Relaxed surfaces of MnMoNbB2 (P4/mbm)

Miller indices refer to the conventional cell with roughly a = 5.8 Å, c = 6.5 Å. A slab's termination, or an adsorbate's site, needn't be the most stable one. Unless it was free, the lattice is the bulk crystal's, which may come from another functional.

A (101) slab (24 B, 12 Mn, 12 Mo and 12 Nb atoms, net moment 29.1 μB), relaxed in r2SCAN:
60
Lattice="5.8908 0 0 0 8.7245 0 0 0 26.6616" pbc="T T F"
B 3.635 6.338 7.5
B 5.215 2.103 7.571
Nb 4.785 8.468 7.649
Mo 4.069 4.066 7.765
Mn 5.851 5.958 7.833
Mn 2.979 1.68 7.899
B 0.682 1.216 8.187
B 2.265 5.469 8.155
Nb 1.931 7.877 8.221
Mo 0.998 3.502 8.291
B 3.601 0.067 9.641
B 5.238 4.351 9.619
Mo 4.848 2.028 9.82
Nb 3.98 6.418 9.807
Mn 2.943 3.898 10.022
Mn 5.881 8.317 10.053
Mo 1.877 1.483 10.357
Nb 1.066 5.856 10.368
B 0.651 3.481 10.514
B 2.285 7.926 10.558
B 3.583 2.352 11.733
B 5.25 6.791 11.81
Mo 3.989 0.049 11.931
Nb 4.842 4.419 11.944
Mn 0.009 1.917 12.221
Mn 2.94 6.352 12.282
Mo 1.045 8.217 12.547
Nb 1.897 3.862 12.559
B 2.296 1.484 12.67
B 0.647 5.92 12.751
B 5.243 0.366 13.91
B 3.595 4.802 13.992
Nb 3.993 2.424 14.102
Mo 4.846 6.793 14.115
Mn 5.882 4.369 14.44
Mn 2.951 8.659 14.38
Nb 1.049 1.867 14.718
Mo 1.902 6.237 14.731
B 2.308 3.934 14.929
B 0.641 8.219 14.852
B 5.24 2.805 16.148
B 3.606 7.084 16.104
Nb 4.825 0.43 16.294
Mo 4.014 4.803 16.304
Mn 2.948 2.388 16.64
Mn 0.009 6.693 16.609
Mo 1.043 4.258 16.842
Nb 1.911 8.592 16.854
B 0.653 1.935 17.043
B 2.29 6.219 17.021
Mo 4.893 2.784 18.37
Nb 3.96 7.133 18.441
B 3.625 0.817 18.506
B 5.209 5.07 18.475
Mn 0.04 0.328 18.829
Mn 2.912 4.606 18.762
Mo 1.822 2.22 18.897
Nb 1.106 6.542 19.013
B 0.676 4.183 19.09
B 2.256 8.672 19.162

A (212) slab (48 B, 24 Mn, 24 Mo and 24 Nb atoms, net moment 58.9 μB), relaxed in r2SCAN:
120
Lattice="8.7245 0 0 -3.9775 12.5574 0 0 0 26.9519" pbc="T T F"
Mn 3.681 1.17 7.46
Nb 1.106 0.28 8.081
B 7.457 0.557 8.086
B 6.315 3.884 8.234
Mo 3.477 6.604 8.211
B 1.265 6.935 8.172
B 0.08 10.151 8.331
Mn 3.947 10.896 8.334
Mn 1.625 4.68 8.379
Nb -0.87 5.723 8.387
B 5.419 5.326 8.543
Nb -2.252 9.769 8.507
B -0.825 11.629 8.519
Mo 1.515 11.932 8.469
Mo 4.054 3.552 8.599
B 2.028 2.343 8.722
Nb -0.348 2.761 8.745
B 4.26 8.636 8.725
Mo 2.007 9.062 8.82
Mn 5.905 1.885 9.128
Mn -0.33 8.183 9.308
Nb 5.852 7.284 9.96
Mo 3.469 0.964 10.07
B 1.177 1.449 10.096
B 3.472 7.733 10.097
B 0.045 4.628 10.237
B 2.343 10.882 10.244
Nb 7.846 0.209 10.376
Mn 3.897 5.401 10.37
Mo 1.474 6.475 10.388
Mn -2.389 11.676 10.417
Nb 6.415 4.312 10.538
Mo 0.031 10.585 10.557
B 1.475 12.422 10.64
B 4.339 3.048 10.743
B -0.82 6.181 10.668
Mo 2.042 3.504 10.783
B -1.929 9.37 10.79
Nb 4.427 9.792 10.793
Mn -0.391 2.636 11.431
Mn 1.904 8.89 11.391
Nb 5.851 1.758 12.054
B 3.472 2.178 12.063
Mo -0.507 8.026 12.077
B 5.926 8.469 12.117
B 2.355 5.357 12.21
B 4.804 11.666 12.274
Mo 1.478 0.957 12.381
Nb 3.861 7.245 12.386
Mn -0.063 12.42 12.45
Mo 0.047 5.047 12.536
Mn 6.351 6.166 12.474
Nb 2.428 11.321 12.552
B 7.91 0.653 12.715
B 1.478 6.903 12.662
B 6.797 3.838 12.846
Nb 4.417 4.263 12.821
B 0.362 10.091 12.794
Mo -1.941 10.538 12.828
Mn 1.914 3.371 13.436
Mn 4.372 9.674 13.516
Mo -0.497 2.506 14.124
Nb 1.869 8.782 14.131
B -0.511 9.207 14.106
B 5.924 2.954 14.158
B -1.624 12.392 14.237
B 4.808 6.142 14.29
Nb 3.858 1.723 14.4
Mo -2.485 7.998 14.416
Mn 6.349 0.624 14.502
Mn -0.065 6.879 14.478
Nb 2.425 5.8 14.566
Mo 4.808 12.088 14.571
B 1.482 1.379 14.678
B 3.931 7.688 14.742
B 0.36 4.575 14.835
Mo 6.793 5.019 14.875
B 2.814 10.867 14.889
Nb 0.435 11.287 14.898
Mn -2.048 10.409 15.521
Mn 4.381 4.154 15.561
Nb 1.859 3.252 16.159
B -0.509 3.675 16.162
Mo 4.244 9.541 16.169
B 1.947 9.997 16.209
B 4.811 0.622 16.312
B -1.619 6.863 16.284
Mo 6.255 2.46 16.395
Nb -0.129 8.733 16.414
Mn -0.049 1.369 16.535
Nb 2.418 0.278 16.576
Mo 4.812 6.57 16.564
Mn 2.389 7.644 16.582
B 3.943 2.163 16.708
B -2.484 8.416 16.715
B 2.814 5.312 16.855
B -3.615 11.596 16.856
Mo 2.817 12.081 16.882
Nb 0.434 5.761 16.992
Mn 6.616 4.862 17.644
Mn 0.381 11.16 17.824
Mo 4.279 3.983 18.132
B 2.026 4.409 18.227
Nb -2.091 10.284 18.207
B 4.258 10.702 18.23
B 7.111 1.416 18.433
Nb -0.187 3.275 18.444
B 0.867 7.718 18.409
Mo 2.232 9.493 18.353
Mo 4.771 1.113 18.483
Mn 2.339 2.149 18.618
B 6.206 2.894 18.621
Nb -1.569 7.322 18.565
Mn 4.661 8.365 18.573
Mo 2.809 6.441 18.741
B -0.029 9.16 18.718
B 5.021 6.11 18.78
Nb 0.433 0.207 18.871
B -1.171 12.488 18.866
Mn 2.605 11.875 19.492

A (100) slab (32 B, 16 Mn, 16 Mo and 16 Nb atoms, net moment 44.9 μB), relaxed in r2SCAN:
80
Lattice="6.4355 0 0 0 11.7816 0 0 0 26.5616" pbc="T T F"
Mn 1.532 8.946 7.297
Mn 4.903 8.946 7.297
B 1.543 5.359 8.331
B 4.893 5.359 8.331
B 1.553 11.229 8.289
B 4.883 11.229 8.289
Nb 3.218 0.991 8.426
Nb 3.218 6.919 8.43
Mo 0 6.922 8.513
Mo 0 0.984 8.565
Nb 3.218 3.972 9.192
Mo 0 4.013 9.251
Mo 0 9.932 9.31
Nb 3.218 9.933 9.265
B 1.569 2.248 9.686
B 4.867 2.248 9.686
B 1.564 8.181 9.694
B 4.871 8.181 9.694
Mn 1.565 0.044 10.381
Mn 4.871 0.044 10.381
Mn 1.577 5.898 10.39
Mn 4.859 5.898 10.39
B 1.567 3.603 10.923
B 4.868 3.603 10.923
B 1.568 9.49 10.976
B 4.867 9.49 10.976
Mo 0 1.917 11.404
Nb 3.218 1.904 11.391
Mo 0 7.792 11.393
Nb 3.218 7.795 11.389
Mo 0 4.829 12.217
Nb 3.218 4.83 12.22
Mo 0 10.727 12.228
Nb 3.218 10.727 12.232
B 1.56 0.65 12.635
B 4.876 0.65 12.635
B 1.56 6.54 12.643
B 4.875 6.54 12.643
Mn 1.565 2.946 13.274
Mn 4.871 2.946 13.274
Mn 1.565 8.835 13.288
Mn 4.871 8.835 13.288
B 1.56 5.242 13.918
B 4.875 5.242 13.918
B 1.56 11.132 13.927
B 4.876 11.132 13.927
Mo 0 1.054 14.334
Nb 3.218 1.054 14.329
Mo 0 6.953 14.345
Nb 3.218 6.952 14.342
Mo 0 3.99 15.169
Nb 3.218 3.987 15.173
Mo 0 9.865 15.158
Nb 3.218 9.877 15.171
B 1.568 2.292 15.586
B 4.867 2.292 15.586
B 1.567 8.178 15.638
B 4.868 8.178 15.638
Mn 1.577 5.883 16.172
Mn 4.859 5.883 16.172
Mn 1.565 11.738 16.181
Mn 4.871 11.738 16.181
B 1.564 3.6 16.868
B 4.871 3.6 16.868
B 1.569 9.534 16.876
B 4.867 9.534 16.876
Mo 0 1.849 17.252
Nb 3.218 1.849 17.297
Mo 0 7.768 17.31
Nb 3.218 7.81 17.369
Mo 0 4.86 18.049
Mo 0 10.797 17.996
Nb 3.218 4.862 18.132
Nb 3.218 10.791 18.136
B 1.543 6.422 18.23
B 4.893 6.422 18.23
B 1.553 0.553 18.273
B 4.883 0.553 18.273
Mn 1.532 2.836 19.264
Mn 4.903 2.836 19.264

A (111) slab (24 B, 12 Mn, 12 Mo and 12 Nb atoms, net moment 30.4 μB), relaxed in r2SCAN with the first 24 atoms held:
60
Lattice="8.3309 0 0 4.1654 7.6659 0 0 0 24.8517" pbc="T T F"
Mo 3.569 2.007 10.386
Mo 8.928 2.007 10.386
B 2.083 3.812 10.468
Nb 6.248 5.516 10.887
B 5.336 3.316 11.233
B 7.16 3.316 11.233
Mn 4.165 7.23 11.286
Mn 8.331 7.23 11.286
Mo 6.248 1.2 11.634
B 2.083 2.821 11.999
Nb 3.569 4.709 12.135
Nb 8.927 4.709 12.135
B 10.414 6.597 12.271
Mo 2.083 0.552 12.636
Mn 4.165 2.188 12.984
Mn 8.331 2.188 12.984
B 5.336 6.101 13.036
B 7.16 6.101 13.036
Nb 6.248 3.901 13.382
B 10.414 5.606 13.801
Mo 8.928 7.41 13.883
Mo 11.9 7.41 13.883
B 6.248 1.548 13.965
Nb 2.083 3.253 14.384
Nb 6.248 0.031 7.488
Mn 4.135 1.927 7.761
Mn 8.361 1.927 7.761
B 9.563 5.599 7.841
B 11.264 5.599 7.841
Mo 2.083 3.528 8.321
B 6.248 5.087 8.604
Nb 4.742 6.984 8.622
Nb 7.754 6.984 8.622
B 2.083 1.19 8.752
Mo 6.248 2.809 9.202
Mn 4.218 4.447 9.267
Mn 8.278 4.447 9.267
B 5.338 0.681 9.553
B 7.158 0.681 9.553
Nb 10.414 6.181 9.968
B 2.083 0.204 10.289
B 1.166 1.069 14.718
B 3 1.069 14.718
Mn 4.167 4.972 14.791
Mn 8.329 4.972 14.791
Mo 6.248 6.631 15.08
B 6.248 0.537 15.556
B 6.248 4.375 15.632
Nb 4.762 2.459 15.7
Nb 7.735 2.459 15.7
Mo 10.414 5.92 16.036
B 2.968 3.909 16.512
B 9.528 3.909 16.512
Mn 4.178 7.558 16.517
Mn 8.318 7.558 16.517
Nb 2.083 1.585 16.797
B 6.248 3.532 17.161
Mo 4.801 5.114 17.18
Mo 7.696 5.114 17.18
B 6.248 6.877 17.355

A (110) slab (24 B, 12 Mn, 12 Mo and 12 Nb atoms, net moment 28.7 μB), relaxed in r2SCAN with the first 20 atoms held:
60
Lattice="6.4355 0 0 0 8.3309 0 0 0 26.702" pbc="T T F"
Mo 0 2.083 11.555
Nb 3.218 2.083 11.556
Mn 1.563 0 12.152
Mn 4.873 0 12.152
Mn 1.563 4.165 12.152
Mn 4.873 4.165 12.152
Mo 0 6.248 12.749
Nb 3.218 6.248 12.748
B 1.559 2.083 13.323
B 4.877 2.083 13.323
Mo 0 0.597 14.235
Nb 3.218 0.596 14.235
Mo 0 3.569 14.235
Nb 3.218 3.569 14.235
B 1.559 5.336 14.235
B 4.877 5.336 14.235
B 1.559 7.16 14.235
B 4.877 7.16 14.235
B 1.559 2.083 15.147
B 4.877 2.083 15.147
Nb 3.218 6.248 7.423
Mo 0 6.248 7.56
Mn 1.538 4.206 7.938
Mn 4.898 4.206 7.938
Mn 1.538 8.29 7.938
Mn 4.898 8.29 7.938
Nb 3.218 2.083 8.586
Mo 0 2.083 8.69
B 1.573 6.248 9.165
B 4.863 6.248 9.165
B 1.569 1.178 10.064
B 4.866 1.178 10.064
B 1.569 2.988 10.064
B 4.866 2.988 10.064
Mo 0 4.762 10.082
Nb 3.218 4.756 10.066
Mo 0 7.734 10.082
Nb 3.218 7.741 10.066
B 1.565 6.248 10.984
B 4.87 6.248 10.984
Mo 0 6.248 15.713
Nb 3.218 6.248 15.717
Mn 1.568 4.178 16.321
Mn 4.867 4.178 16.321
Mn 1.568 8.318 16.321
Mn 4.867 8.318 16.321
Mo 0 2.083 16.93
Nb 3.218 2.083 17
B 1.579 6.248 17.389
B 4.857 6.248 17.389
B 1.536 1.139 18.239
B 4.9 1.139 18.239
B 1.536 3.026 18.239
B 4.9 3.026 18.239
Mo 0 4.785 18.364
Mo 0 7.711 18.364
Nb 3.218 4.771 18.482
Nb 3.218 7.726 18.482
B 1.531 6.248 19.11
B 4.904 6.248 19.11

A (310) slab (48 B, 24 Mn, 24 Mo and 24 Nb atoms, net moment 66.6 μB), relaxed in r2SCAN:
120
Lattice="6.4355 0 0 0 18.6284 0 0 0 25.1416" pbc="T T F"
Nb 3.218 10.699 7.536
Nb 3.218 7.774 7.664
Mo 0 10.772 7.66
B 1.549 16.698 7.694
B 4.887 16.698 7.694
Mn 1.542 3.764 7.793
Mn 4.894 3.764 7.793
Mo 0 7.79 7.792
Mn 1.466 12.991 7.764
Mn 4.97 12.991 7.764
B 1.545 6.235 8.015
B 4.891 6.235 8.015
Nb 3.218 18.315 8.12
B 1.54 1.331 8.188
B 4.896 1.331 8.188
Nb 3.218 15.257 8.239
Mo 0 18.279 8.222
Mo 0 15.271 8.346
B 1.582 9.336 8.496
B 4.854 9.336 8.496
B 1.565 11.004 9.21
B 4.871 11.004 9.21
Mo 0 5.318 9.411
Nb 3.218 5.349 9.364
Mo 0 2.293 9.518
Nb 3.218 2.282 9.466
B 1.562 0.51 9.737
B 4.873 0.51 9.737
Mn 1.56 7.469 9.821
Mn 4.875 7.469 9.821
B 1.563 14.394 9.834
B 4.872 14.394 9.834
Mn 1.585 16.789 9.821
Mn 4.85 16.789 9.821
Nb 3.218 12.632 9.923
Mo 0 12.625 10.004
Mo 0 9.562 10.22
Nb 3.218 9.555 10.202
B 1.562 3.844 10.364
B 4.873 3.844 10.364
B 1.568 5.477 11.141
B 4.867 5.477 11.141
Nb 3.218 15.292 11.344
Mo 0 18.364 11.258
Nb 3.218 18.377 11.258
Mo 0 15.296 11.354
B 1.568 13.549 11.454
B 4.867 13.549 11.454
Mn 1.582 11.193 11.594
Mn 4.854 11.193 11.594
Mn 1.565 1.883 11.652
Mn 4.871 1.883 11.652
B 1.557 8.777 11.76
B 4.878 8.777 11.76
Mo 0 7.039 11.925
Nb 3.218 7.046 11.923
Mo 0 3.996 12.087
Nb 3.218 3.992 12.078
B 1.564 16.872 12.153
B 4.871 16.872 12.153
B 1.564 18.522 12.989
B 4.871 18.522 12.989
Mo 0 12.77 13.055
Nb 3.218 12.773 13.064
Mo 0 9.726 13.217
Nb 3.218 9.72 13.219
B 1.557 7.989 13.382
B 4.878 7.989 13.382
Mn 1.582 5.572 13.547
Mn 4.854 5.572 13.547
Mn 1.565 14.883 13.489
Mn 4.871 14.883 13.489
B 1.568 3.216 13.688
B 4.867 3.216 13.688
Mo 0 1.47 13.788
Nb 3.218 1.474 13.797
Mo 0 17.03 13.884
Nb 3.218 17.017 13.884
B 1.568 11.288 14.001
B 4.867 11.288 14.001
B 1.562 12.922 14.777
B 4.873 12.922 14.777
Mo 0 7.203 14.921
Nb 3.218 7.21 14.939
Mo 0 4.141 15.138
Nb 3.218 4.133 15.219
B 1.563 2.371 15.307
B 4.872 2.371 15.307
Mn 1.56 9.296 15.321
Mn 4.875 9.296 15.321
Mn 1.585 18.605 15.32
Mn 4.85 18.605 15.32
B 1.562 16.255 15.405
B 4.873 16.255 15.405
Mo 0 14.473 15.624
Mo 0 11.447 15.73
Nb 3.218 14.483 15.675
Nb 3.218 11.416 15.777
B 1.565 5.761 15.932
B 4.871 5.761 15.932
B 1.582 7.429 16.646
B 4.854 7.429 16.646
Mo 0 1.495 16.795
Nb 3.218 1.508 16.902
Mo 0 17.115 16.92
B 1.54 15.435 16.953
B 4.896 15.435 16.953
Nb 3.218 17.079 17.022
B 1.545 10.531 17.127
B 4.891 10.531 17.127
Mo 0 8.976 17.349
Mn 1.542 13.002 17.348
Mn 4.894 13.002 17.348
B 1.549 0.067 17.447
B 4.887 0.067 17.447
Mn 1.466 3.774 17.377
Mn 4.97 3.774 17.377
Mo 0 5.993 17.482
Nb 3.218 8.991 17.477
Nb 3.218 6.066 17.606
